Relaxed surfaces of SnAuCu2 (Pmmn)

Miller indices refer to the conventional cell with roughly a = 5.8 Å, b = 4.4 Å, c = 4.9 Å. A slab's termination, or an adsorbate's site, needn't be the most stable one. Unless it was free, the lattice is the bulk crystal's, which may come from another functional.

A (001) slab (6 Au, 12 Cu and 6 Sn atoms), relaxed in PBEsol:
24
Lattice="4.3705 0 0 0 5.7532 0 0 0 27.2932" pbc="T T F"
Sn 3.278 1.438 7.14
Au 3.278 4.315 7.46
Cu 1.093 0.032 7.991
Cu 1.093 2.844 7.991
Cu 3.278 0.082 9.595
Cu 3.278 2.794 9.595
Au 1.093 1.438 10.285
Sn 1.093 4.315 10.317
Sn 3.278 1.438 12.122
Au 3.278 4.315 12.122
Cu 1.093 0.008 12.857
Cu 1.093 2.869 12.857
Cu 3.278 2.885 14.436
Cu 3.278 5.745 14.436
Au 1.093 1.438 15.171
Sn 1.093 4.315 15.171
Sn 3.278 1.438 16.976
Au 3.278 4.315 17.008
Cu 1.093 2.959 17.698
Cu 1.093 5.671 17.698
Cu 3.278 2.909 19.302
Cu 3.278 5.721 19.302
Au 1.093 1.438 19.833
Sn 1.093 4.315 20.153

A (100) slab (12 Au, 24 Cu and 12 Sn atoms), relaxed in PBEsol:
48
Lattice="4.3705 0 0 0 9.814 0 0 0 31.5467" pbc="T T F"
Cu 1.093 4.513 7.736
Cu 3.278 5.806 7.774
Sn 3.278 8.612 8.328
Sn 3.278 3.305 8.365
Au 1.093 1.74 8.636
Au 1.093 6.883 8.663
Cu 1.093 9.268 9.948
Cu 3.278 0.962 9.967
Cu 1.093 4.464 10.219
Cu 3.278 5.9 10.261
Au 3.278 3.468 11.284
Au 3.278 8.501 11.333
Sn 1.093 1.698 11.516
Sn 1.093 6.767 11.536
Cu 1.093 4.242 12.855
Cu 3.278 5.667 12.927
Cu 1.093 9.151 12.92
Cu 3.278 0.809 12.96
Sn 3.278 3.302 14.246
Sn 3.278 8.275 14.32
Au 1.093 1.515 14.432
Au 1.093 6.486 14.352
Cu 1.093 4.139 15.657
Cu 3.278 5.673 15.708
Cu 1.093 9.048 15.839
Cu 3.278 0.768 15.889
Au 3.278 3.392 17.114
Sn 1.093 6.446 17.227
Au 3.278 8.235 17.195
Sn 1.093 1.605 17.301
Cu 1.093 4.098 18.587
Cu 3.278 5.57 18.627
Cu 1.093 9.054 18.62
Cu 3.278 0.665 18.692
Sn 3.278 3.209 20.031
Sn 3.278 7.954 20.01
Au 1.093 6.22 20.214
Au 1.093 1.439 20.263
Cu 3.278 0.443 21.328
Cu 1.093 8.821 21.285
Cu 1.093 3.945 21.58
Cu 3.278 5.453 21.598
Au 3.278 3.167 22.91
Au 3.278 7.838 22.883
Sn 1.093 1.602 23.182
Sn 1.093 6.109 23.218
Cu 3.278 0.394 23.811
Cu 1.093 8.915 23.773

A (201) slab (10 Au, 20 Cu and 10 Sn atoms), relaxed in PBEsol:
40
Lattice="4.3705 0 0 0 11.376 0 0 0 25.159" pbc="T T F"
Sn 1.093 4.814 7.05
Au 1.093 10.43 7.347
Cu 1.093 2.066 7.542
Cu 1.093 7.762 7.559
Sn 3.278 0.657 7.759
Au 3.278 6.34 7.959
Cu 3.278 3.362 8.066
Cu 3.278 9.03 8.072
Au 1.093 3.477 9.7
Cu 1.093 6.305 9.665
Cu 1.093 0.737 9.778
Sn 1.093 9.145 9.799
Cu 3.278 1.998 10.399
Cu 3.278 7.638 10.409
Sn 3.278 4.942 10.519
Au 3.278 10.756 10.465
Au 1.093 7.539 12.092
Sn 1.093 1.973 12.194
Cu 1.093 10.619 12.223
Cu 1.093 4.865 12.256
Cu 3.278 0.495 12.936
Cu 3.278 6.249 12.903
Sn 3.278 9.141 12.965
Au 3.278 3.575 13.067
Sn 1.093 6.171 14.64
Au 1.093 0.358 14.694
Cu 1.093 3.476 14.75
Cu 1.093 9.116 14.76
Sn 3.278 1.968 15.36
Cu 3.278 10.377 15.381
Cu 3.278 4.809 15.494
Au 3.278 7.637 15.459
Cu 1.093 2.084 17.087
Cu 1.093 7.752 17.093
Au 1.093 4.774 17.2
Sn 1.093 10.457 17.4
Cu 3.278 3.352 17.6
Cu 3.278 9.047 17.617
Au 3.278 0.684 17.812
Sn 3.278 6.299 18.109

A (101) slab (6 Au, 12 Cu and 6 Sn atoms), relaxed in PBEsol:
24
Lattice="4.3705 0 0 0 7.5616 0 0 0 24.913" pbc="T T F"
Sn 1.093 7.509 7.123
Cu 3.278 6.032 7.65
Cu 1.093 2.461 8.341
Au 3.278 1.088 8.501
Au 1.093 5.087 8.64
Cu 3.278 3.646 9.04
Cu 1.093 0.407 10.048
Sn 3.278 6.354 10.264
Sn 1.093 3.178 10.854
Cu 3.278 1.526 11.17
Cu 1.093 5.848 11.93
Au 3.278 4.29 12.266
Au 1.093 0.886 12.647
Cu 3.278 6.89 12.983
Cu 1.093 3.65 13.743
Sn 3.278 1.998 14.059
Sn 1.093 6.383 14.649
Cu 3.278 4.769 14.865
Cu 1.093 1.529 15.873
Au 3.278 0.089 16.273
Au 1.093 4.088 16.412
Cu 3.278 2.715 16.572
Cu 1.093 6.706 17.263
Sn 3.278 5.228 17.79
